Relaxed structures from a DFT study of an N vacancy near the interface of Si2N2O on Si(001)

They can include metastable forms and reference structures, such as a clean host or a free molecule. Learned potentials proposed many of the starting structures, and made any amorphous part.

A periodic cell (H16N99O50Si322, charge -1), relaxed in HSE06:
487
Lattice="11.5491 11.5491 0 -11.5491 11.5491 0 -0.0578 0.2343 28.0609" pbc="T T T"
O 7.231 7.542 0.045
O -4.272 7.467 0.088
N -0.203 0.222 0.161
N -0.228 11.739 0.202
N -8.018 14.811 0.434
N 3.517 14.868 0.362
Si -2.004 3.938 0.703
Si -5.01 11.518 0.675
Si 6.567 11.498 0.694
Si -2.036 15.45 0.744
Si -5.707 7.64 0.873
Si 5.814 7.66 0.896
Si -1.151 7.835 0.95
Si 1.274 7.854 0.946
Si -10.148 11.89 0.888
Si 1.375 11.88 0.923
Si 1.353 19.32 0.908
Si -1.855 11.635 1.015
Si 9.727 11.661 0.979
Si 5.107 15.238 0.951
Si -6.435 15.25 0.959
Si -1.086 19.361 1.019
Si 2.12 4.081 1.106
Si 2.095 15.567 1.141
Si -9.657 9.814 2.046
Si -1.928 5.892 2.069
Si -5.597 9.664 2.097
Si 5.966 9.664 2.124
Si 1.886 9.838 2.089
Si -5.721 13.368 2.142
Si 5.825 13.36 2.135
Si -1.929 17.417 2.1
Si -1.995 2.082 2.238
Si 5.594 5.721 2.212
Si 5.571 17.265 2.203
Si -1.809 9.677 2.309
Si -2.015 13.608 2.272
Si -1.788 21.242 2.264
Si 1.686 2.128 2.379
Si 1.926 6.022 2.358
Si 1.675 13.646 2.423
Si 1.919 17.532 2.363
Si -3.905 5.826 3.442
Si -7.655 9.771 3.382
Si 3.9 9.775 3.4
Si -7.748 13.477 3.484
Si 3.809 13.468 3.498
Si -3.906 17.364 3.467
Si -0.074 5.799 3.586
Si -3.784 9.642 3.591
Si 7.792 9.632 3.584
Si -3.913 13.544 3.617
Si 7.652 13.554 3.59
Si -0.073 17.33 3.604
Si 0.095 21.304 3.625
Si -0.166 2.054 3.729
Si 3.822 5.944 3.699
Si 0.081 9.774 3.653
Si 3.815 17.485 3.702
Si -0.183 13.602 3.759
Si 3.829 3.892 4.869
Si -3.873 3.952 4.896
Si -3.874 7.714 4.914
Si -0.017 7.776 4.923
Si -7.687 7.909 4.918
Si 3.867 7.908 4.926
Si -7.727 11.61 4.888
Si -3.861 11.592 4.936
Si 3.827 11.605 4.905
Si 7.708 11.598 4.915
Si 3.831 15.436 4.875
Si -3.873 15.494 4.916
Si -3.862 19.261 4.922
Si -0.015 19.321 4.921
Si -0.031 0.092 5.01
Si -0.072 3.963 5.034
Si -0.039 11.644 5.04
Si -0.072 15.507 5.061
Si 5.746 15.495 6.247
Si -2.001 3.948 6.332
Si 1.924 3.906 6.266
Si -5.784 7.808 6.302
Si -1.949 7.758 6.297
Si 1.922 7.793 6.276
Si 5.771 7.813 6.305
Si -9.625 11.63 6.298
Si -5.804 11.626 6.266
Si 1.925 11.633 6.313
Si 5.764 11.624 6.259
Si 9.587 11.609 6.335
Si -5.81 15.496 6.252
Si 1.929 15.45 6.279
Si -1.942 19.306 6.303
Si 1.923 19.343 6.275
Si -1.976 11.607 6.35
Si -2.005 15.494 6.35
Si 1.918 2.009 7.649
Si 1.938 5.834 7.613
Si 5.734 5.851 7.64
Si -5.796 13.572 7.616
Si 5.763 13.57 7.611
Si 1.939 17.384 7.615
Si 5.734 17.397 7.638
Si -1.963 5.849 7.689
Si -9.653 9.708 7.656
Si -5.791 9.731 7.664
Si -1.974 9.681 7.689
Si 1.897 9.704 7.66
Si 5.766 9.735 7.665
Si 9.58 9.687 7.684
Si -1.971 13.554 7.678
Si 1.923 13.557 7.663
Si 9.584 13.557 7.664
Si -1.962 17.4 7.697
Si -0.019 2.01 8.995
Si -3.9 5.84 9.026
Si 0.009 5.806 8.982
Si 3.821 5.825 9.014
Si -7.722 9.721 9.018
Si -0.02 9.693 9.022
Si 3.83 9.724 9.018
Si -7.709 13.584 8.995
Si -3.898 13.564 9.018
Si -0.02 13.556 9.001
Si 3.85 13.582 8.996
Si 7.66 13.564 9.012
Si -3.902 17.39 9.03
Si 0.011 17.356 8.985
Si 3.823 17.373 9.015
Si -0.019 21.248 9.021
Si -3.895 9.726 9.053
Si 7.661 9.729 9.053
Si 0.004 7.725 10.323
Si 3.824 7.764 10.329
Si 0.006 19.278 10.321
Si 3.825 19.311 10.331
Si -0.018 0.102 10.36
Si -0.007 3.906 10.398
Si -3.906 7.77 10.358
Si 7.645 7.773 10.358
Si -0.018 11.645 10.361
Si -7.715 11.682 10.361
Si -3.892 11.672 10.405
Si 3.836 11.682 10.364
Si 7.661 11.675 10.404
Si -7.736 15.462 10.417
Si -3.891 15.459 10.415
Si -0.006 15.454 10.399
Si 3.816 15.461 10.417
Si 7.661 15.458 10.412
Si -1.937 7.732 11.635
Si -1.934 19.281 11.633
Si -5.83 7.732 11.707
Si 5.718 7.737 11.703
Si 1.918 7.763 11.693
Si -9.636 11.719 11.717
Si -1.936 11.654 11.719
Si 1.911 11.717 11.718
Si 9.614 11.66 11.721
Si 1.918 19.312 11.691
Si -1.939 3.897 11.761
Si 1.892 3.904 11.814
Si -5.825 11.68 11.767
Si 5.727 11.684 11.767
Si -5.819 15.436 11.79
Si -1.938 15.445 11.759
Si 1.893 15.45 11.813
Si 5.733 15.437 11.788
Si -9.642 9.748 12.947
Si -1.926 9.659 12.945
Si 1.903 9.747 12.949
Si -1.922 21.209 12.941
Si -5.855 9.682 12.986
Si 5.692 9.686 12.983
Si -1.977 5.863 13.056
Si 1.92 5.875 13.114
Si -5.808 17.375 13.104
Si -1.97 17.411 13.053
Si 1.921 17.423 13.109
Si 5.743 17.37 13.11
Si -1.897 1.983 13.173
Si -1.89 13.528 13.165
Si -5.832 13.559 13.248
Si 5.717 13.565 13.248
Si -9.659 13.547 13.257
Si 1.886 13.545 13.259
Si -3.883 9.547 14.203
Si 7.668 9.554 14.193
Si -7.779 9.696 14.335
Si 3.768 9.708 14.332
Si -0.002 9.833 14.274
Si 0.002 21.376 14.27
Si -0.059 5.996 14.385
Si -3.875 17.331 14.448
Si -0.052 17.538 14.385
Si -3.879 5.778 14.462
Si 3.853 5.804 14.504
Si -3.813 13.48 14.506
Si 7.726 13.492 14.519
Si 3.848 17.35 14.502
Si -0.035 2.038 14.679
Si -7.759 13.53 14.703
Si 3.788 13.534 14.7
Si -0.037 13.588 14.684
Si -3.89 11.368 15.595
Si 7.652 11.373 15.588
Si -3.957 7.75 15.723
Si 3.771 7.813 15.706
Si -0.031 8.006 15.66
Si -3.94 19.306 15.708
Si 3.77 19.35 15.715
Si -0.012 19.546 15.656
Si -0.006 4.185 15.834
Si 0.003 15.735 15.845
Si -3.747 3.891 15.896
Si -7.755 11.433 15.91
Si 3.796 11.446 15.91
Si -0.109 11.497 15.941
Si -3.727 15.434 15.863
Si -0.108 23.042 15.931
Si 3.82 3.998 16.076
Si 3.801 15.55 16.075
Si -2.007 8.222 16.902
Si -5.705 10.675 16.891
Si 5.842 10.689 16.896
Si -1.986 19.781 16.885
Si 5.66 8.168 17.026
Si 1.847 7.873 17.068
Si -5.905 8.165 17.054
Si 9.369 11.133 17.148
Si 1.852 19.4 17.085
Si -2.181 11.11 17.166
Si -5.626 15.18 17.205
Si 5.88 15.214 17.228
Si -1.827 4.421 17.299
Si 1.8 4.623 17.299
Si -9.726 11.085 17.258
Si 1.83 11.114 17.266
Si -1.828 15.98 17.289
Si 1.798 16.173 17.33
N 1.665 6.29 17.977
N 1.892 9.46 17.968
N -2.466 9.583 18.043
N 9.12 9.601 18.018
O -2.234 12.527 18.028
O 9.275 12.552 18.005
N 1.685 17.835 18.028
N 1.906 20.977 17.984
N -5.429 13.713 18.244
H -1.504 3.353 18.264
N 6.06 13.742 18.262
H -1.521 14.908 18.255
O 1.504 3.455 18.434
Si -1.801 6.577 18.447
O -6.248 7.248 18.414
O 5.342 7.205 18.357
Si -1.776 18.141 18.436
O 1.506 15.021 18.486
N -9.628 12.175 18.606
N 1.926 12.176 18.647
N -5.148 16.203 18.577
N 6.28 16.233 18.624
Si -5.386 12.018 18.729
Si 6.133 12.049 18.732
N -3.311 7.153 19.068
N -3.277 18.729 19.059
Si 5.536 5.915 19.341
Si 1.733 2.187 19.407
Si 8.325 8.871 19.445
Si 1.73 13.736 19.439
Si 5.473 17.516 19.42
Si -3.27 8.843 19.472
Si -2.676 12.964 19.512
Si 8.836 13.013 19.485
Si -4.85 14.779 19.481
Si 6.621 14.806 19.508
Si 1.095 6.537 19.627
N -0.549 7.024 19.626
N -6.693 11.187 19.594
N 4.841 11.206 19.612
N -0.53 18.586 19.624
Si 1.624 9.463 19.673
Si -8.237 11.858 19.697
Si 1.109 18.088 19.681
Si 1.664 20.988 19.691
N 4.143 5.025 19.838
Si 3.293 11.861 19.774
H -3.674 6.668 19.882
O -4.749 9.38 19.943
O 6.847 9.418 19.889
N -4.051 12.01 19.883
N 7.476 12.045 19.879
N -8.165 13.558 19.929
H -3.652 18.247 19.868
O 0.046 9.637 20.012
N 3.364 13.576 20
N -3.259 14.531 19.975
N 8.227 14.571 19.952
N 4.084 16.672 20.006
O 0.092 21.19 20.041
N 2.091 7.896 20.236
N 2.101 19.438 20.343
O 10.114 12.734 20.44
O -1.411 12.665 20.477
N -9.024 10.613 20.618
Si -7.39 14.899 20.61
N 1.368 5.26 20.673
Si -0.727 8.379 20.706
Si 5.545 10.017 20.725
N 2.488 10.595 20.676
Si 4.102 14.954 20.677
O -5.279 17.979 20.748
Si -0.699 19.934 20.71
O -5.309 6.472 20.819
Si -6.05 10.009 20.769
O -5.799 14.629 20.807
N 1.319 16.844 20.787
N 0.82 2.485 20.918
N -2.345 8.771 20.933
N 0.809 14.01 20.948
O 5.696 14.669 20.85
N -2.305 20.369 20.91
Si 3.032 5.395 21.057
N 4.777 8.579 21.331
Si 2.975 17.017 21.253
N -6.843 8.587 21.451
Si -0.698 2.088 21.576
Si 3.132 8.08 21.627
Si -4.072 11.876 21.604
Si 7.492 11.898 21.597
Si -0.681 13.553 21.627
Si -3.117 3.272 21.666
O -1.509 3.51 21.746
Si -3.091 14.775 21.695
Si 1.376 3.894 21.777
N 3.101 3.859 21.808
O -1.482 14.978 21.835
Si 1.321 15.432 21.797
Si 3.053 19.681 21.822
N 3.038 15.422 21.887
Si 5.942 7.423 22.021
N 6.036 11.121 21.992
N -5.555 11.161 21.995
H -3.859 4.444 22.106
Si -5.673 7.429 22.109
H -3.824 15.96 22.122
O -0.061 8.169 22.169
O -0.054 19.682 22.18
N 3.2 6.524 22.26
Si -9.146 10.806 22.293
N -2.867 10.95 22.338
N 8.718 10.993 22.337
Si 2.421 10.601 22.385
Si -2.899 9.269 22.476
Si 8.697 9.306 22.455
N -3.495 13.291 22.502
N 8.036 13.332 22.482
N 3.034 18.126 22.528
N 7.201 8.441 22.682
N -4.413 8.453 22.738
O -7.956 11.754 22.736
O 3.616 11.537 22.844
N 2.585 9.026 22.916
O -10.449 11.517 22.866
N -9.009 9.273 22.982
O 1.124 11.188 23.098
N -0.797 1.466 23.206
Si -6.441 11.933 23.225
N -0.752 12.86 23.227
Si 5.138 11.796 23.257
N 0.82 4.337 23.358
N 5.453 6.351 23.363
Si -2.407 12.215 23.414
Si 9.152 12.29 23.4
N 5.121 13.512 23.381
N -6.432 13.647 23.389
H 5.997 14.015 23.369
H -5.554 14.143 23.439
N 0.783 15.778 23.448
N -6.193 6.349 23.458
H 6.869 8.636 23.625
H -4.773 8.765 23.638
Si -0.496 8.088 23.731
Si -0.47 19.596 23.746
Si 3.816 6.011 23.776
Si 0.833 1.198 23.901
O -3.633 6.029 23.87
N -1.072 6.514 23.948
N -1.869 9.12 23.907
O -3.584 17.592 23.877
N -1.814 20.678 23.895
Si 0.837 12.512 23.969
N 2.177 13.617 23.973
N -9.388 13.842 23.985
Si 3.753 17.491 23.998
N -1.031 18.028 23.987
Si 3.852 14.106 24.314
Si -7.733 14.252 24.313
Si -0.225 5.13 24.371
N 3.47 15.821 24.44
Si -0.243 16.626 24.447
N 3.515 4.456 24.453
Si -5.048 5.96 24.621
Si 2.401 8.548 24.551
Si -5.022 17.528 24.59
Si 2.149 20.9 24.643
Si 1.868 15.179 24.671
Si 1.867 3.943 24.778
Si -2.368 5.926 24.837
O 3.28 7.165 24.829
N -6.146 11.408 24.812
N 0.864 19.728 24.836
N 0.767 8.217 24.86
N 5.471 11.33 24.858
N -3.034 11.56 24.915
N 8.545 11.594 24.901
Si -2.354 17.472 24.873
N -1.657 4.362 25.008
H -9.867 10.668 24.956
H -6.298 10.457 25.111
N -1.679 15.886 25.06
H 5.553 10.373 25.166
Si -2.382 10.014 25.286
Si 9.223 10.055 25.261
O 6.525 16.026 25.272
O -4.991 16.062 25.276
H 2.967 9.591 25.42
O -10.965 12.303 25.446
N 3.196 18.31 25.419
O 0.627 12.099 25.523
N 0.89 5.432 25.704
O -5.185 7.134 25.75
O 6.403 7.177 25.694
O -8.129 9.285 25.719
N 0.68 17.045 25.883
Si 1.5 18.508 25.875
N 4.125 13.586 25.977
N -7.406 13.685 25.966
O -3.532 9.175 26.082
O 8.092 9.206 26.082
Si 5.445 12.52 26.092
Si -6.12 12.58 26.056
N -4.654 13.527 26.131
O -2.746 6.635 26.248
N 6.879 13.512 26.162
O -1.2 10.455 26.321
N -1.716 13.256 26.323
N 9.815 13.301 26.334
N 1.627 14.747 26.343
O -2.698 18.229 26.271
O -1.114 22.054 26.256
N 1.693 3.234 26.39
Si -1.747 3.452 26.44
Si 0.455 7.265 26.368
Si -3.275 12.531 26.376
Si 8.282 12.547 26.378
Si 11 12.041 26.533
Si -1.767 14.949 26.479
Si -3.915 7.696 26.597
Si -0.567 11.96 26.577
Si -4.652 15.182 26.621
Si 6.905 15.177 26.625
Si -3.905 19.286 26.574
Si 3.521 19.493 26.644
Si 0.849 4.465 27.216
Si -8.581 13.969 27.175
Si 2.944 13.957 27.16
Si 0.809 15.939 27.265
N -3.14 3.883 27.366
N 1.844 7.734 27.408
N -3.154 15.404 27.395
N 1.959 19.217 27.386
Si 3.35 6.873 27.53
O -6.093 11.722 27.455
O 5.473 11.668 27.485
O -5.729 15.763 27.631
O 5.83 15.766 27.637
N -0.717 4.028 27.674
N -0.742 15.505 27.727
H -1.564 19.724 27.672
O -6.894 8.04 27.754
H -1.926 8.41 27.784
O -9.106 12.527 27.792
O 2.41 12.553 27.828
O 4.463 8.046 27.951
N 8.162 11.847 28.012
N -3.406 11.854 28.019
